Relaxed structures from a DFT study of Pb on Ge's site at the intrinsic stacking fault on (111) in Ge (Fd-3m)

They can include metastable forms, forms that only their symmetry keeps from distorting, and reference structures, such as a clean host or a free molecule. Many lattices were held, and may come from another functional. Learned potentials proposed many of the starting structures, and made any amorphous part.

A periodic cell with the fault and a point defect at one site (191 Ge and 1 Pb atoms), relaxed in r2SCAN:
192
Lattice="12.0491 -6.9566 0 0 13.9131 0 0 0 26.2725" pbc="T T T"
Ge 6.021 -3.476 2.44
Ge 10.037 -3.481 2.442
Ge 4.016 0.005 2.441
Ge 8.032 0 2.443
Ge 2.011 3.476 2.441
Ge 6.028 3.481 2.44
Ge 10.045 3.477 2.441
Ge -0.001 6.952 2.44
Ge 4.016 6.957 2.443
Ge 8.033 6.961 2.442
Ge 2.003 10.433 2.441
Ge 0 0 2.624
Ge 8.029 -4.635 3.263
Ge 2.031 -1.172 3.304
Ge 6.023 -1.158 3.262
Ge 10.041 -1.161 3.263
Ge 0 2.345 3.304
Ge 4.021 2.322 3.263
Ge 8.035 2.321 3.263
Ge 2.009 5.795 3.263
Ge 6.026 5.799 3.263
Ge 10.019 5.785 3.304
Ge 0 9.271 3.263
Ge 4.015 9.277 3.262
Ge 8.032 -4.637 5.723
Ge 6.025 -1.16 5.724
Ge 10.041 -1.158 5.724
Ge 4.017 2.32 5.724
Ge 8.031 2.319 5.724
Ge 2.007 5.799 5.724
Ge 6.024 5.796 5.724
Ge 0 9.275 5.723
Ge 4.017 9.276 5.724
Ge 2.027 -1.17 5.753
Ge 0 2.341 5.753
Ge 10.022 5.787 5.753
Ge 10.04 -5.796 6.544
Ge 8.034 -2.317 6.541
Ge 2.01 1.161 6.544
Ge 6.025 1.159 6.541
Ge 10.04 1.161 6.541
Ge 4.015 4.639 6.541
Ge 2.01 8.117 6.541
Ge 6.025 8.115 6.541
Ge 0 11.594 6.544
Ge 4.03 -2.326 6.562
Ge 8.02 4.631 6.562
Ge 0 4.654 6.562
Ge 10.038 -5.796 8.999
Ge 4.023 -2.323 9.013
Ge 8.032 -2.319 8.998
Ge 2.009 1.161 9
Ge 6.023 1.159 8.998
Ge 10.039 1.16 8.998
Ge -0.001 4.646 9.013
Ge 4.015 4.638 8.998
Ge 8.024 4.634 9.013
Ge 2.007 8.117 8.998
Ge 6.024 8.116 8.998
Ge -0.001 11.593 8.999
Ge 6.03 -3.481 9.828
Ge 10.04 -3.477 9.821
Ge 0 0.001 9.818
Ge 4.017 0.001 9.821
Ge 8.032 0.001 9.82
Ge 2.008 3.48 9.821
Ge 6.018 3.476 9.828
Ge 10.04 3.478 9.821
Ge 0 6.964 9.828
Ge 4.016 6.957 9.82
Ge 8.031 6.957 9.821
Ge 2.008 10.435 9.821
Ge 6.028 -3.478 12.3
Ge 10.04 -3.477 12.295
Ge 0.001 0.001 12.293
Ge 4.017 0.003 12.295
Ge 8.033 0.001 12.295
Ge 2.01 3.479 12.295
Ge 6.023 3.478 12.3
Ge 10.042 3.479 12.295
Ge 0 6.961 12.3
Ge 4.017 6.958 12.295
Ge 8.033 6.959 12.295
Ge 2.008 10.435 12.295
Ge 10.041 -5.797 13.12
Ge 4.015 -2.318 13.116
Ge 8.033 -2.317 13.123
Ge 2.007 1.16 13.12
Ge 6.024 1.158 13.123
Ge 10.039 1.161 13.123
Ge -0.001 4.637 13.116
Ge 4.015 4.64 13.123
Ge 8.033 4.639 13.115
Ge 2.009 8.117 13.123
Ge 6.024 8.115 13.123
Ge -0.001 11.596 13.12
Ge 10.042 -5.796 15.595
Ge 4.013 -2.316 15.588
Ge 8.033 -2.317 15.597
Ge 2.008 1.161 15.595
Ge 6.025 1.16 15.597
Ge 10.04 1.161 15.597
Ge 0 4.635 15.588
Ge 4.016 4.639 15.597
Ge 8.036 4.641 15.588
Ge 2.009 8.117 15.597
Ge 6.025 8.117 15.597
Ge 0 11.596 15.595
Ge 6.02 -3.474 16.408
Ge 10.043 -3.477 16.415
Ge 0.001 0.002 16.418
Ge 4.017 0.001 16.415
Ge 8.034 0.001 16.419
Ge 2.008 3.48 16.415
Ge 6.031 3.483 16.408
Ge 10.042 3.481 16.415
Ge 0.001 6.952 16.408
Ge 4.017 6.958 16.419
Ge 8.035 6.957 16.415
Ge 2.01 10.438 16.415
Ge 6.014 -3.472 18.86
Ge 10.04 -3.478 18.871
Ge 0 0 18.875
Ge 4.016 0.002 18.871
Ge 8.032 0.001 18.875
Ge 2.008 3.478 18.871
Ge 6.034 3.485 18.86
Ge 10.041 3.479 18.871
Ge -0.001 6.946 18.86
Ge 4.016 6.957 18.874
Ge 8.033 6.958 18.87
Ge 2.007 10.435 18.871
Ge 8.02 -4.629 19.668
Ge 2.009 -1.159 19.694
Ge 6.023 -1.157 19.69
Ge 10.041 -1.161 19.69
Ge 0 2.32 19.693
Ge 4.029 2.327 19.668
Ge 8.035 2.321 19.69
Ge 2.009 5.796 19.69
Ge 6.027 5.8 19.69
Ge 10.041 5.798 19.693
Ge 0 9.262 19.668
Ge 4.014 9.277 19.69
Ge 8.013 -4.626 22.119
Ge 6.024 -1.156 22.149
Ge 10.038 -1.161 22.149
Ge 4.035 2.331 22.119
Ge 8.035 2.318 22.149
Ge 2.01 5.796 22.149
Ge 6.024 5.8 22.149
Ge -0.001 9.253 22.119
Ge 4.013 9.275 22.149
Ge 2.011 -1.161 22.154
Ge 0 2.322 22.154
Ge 10.038 5.796 22.154
Ge 10.013 -5.78 22.933
Ge 2.036 1.176 22.934
Ge 0 11.563 22.933
Ge 4.019 -2.32 22.97
Ge 8.029 -2.317 22.969
Ge 6.027 1.163 22.969
Ge 10.042 1.156 22.969
Ge 0 4.641 22.97
Ge 4.02 4.64 22.969
Ge 8.031 4.637 22.97
Ge 2.007 8.113 22.969
Ge 6.022 8.119 22.968
Ge 9.894 -5.712 25.37
Ge 4.012 -2.316 25.429
Ge 8.011 -2.299 25.431
Ge 10.033 1.13 25.431
Ge 2.154 1.244 25.371
Ge 6.053 1.168 25.431
Ge 0 4.633 25.429
Ge 8.037 4.641 25.429
Ge 4.038 4.659 25.431
Ge 2.015 8.087 25.431
Ge 5.995 8.125 25.43
Ge 0 11.425 25.371
Ge 6.018 -3.475 26.252
Ge 10.014 -3.441 26.251
Pb 0 0 26.254
Ge 4.063 0.005 26.25
Ge 8.033 0 26.254
Ge 10.022 3.436 26.25
Ge 2.036 3.516 26.25
Ge 6.031 3.483 26.252
Ge 0 6.949 26.252
Ge 4.017 6.957 26.254
Ge 7.987 6.962 26.251
Ge 2.027 10.393 26.25
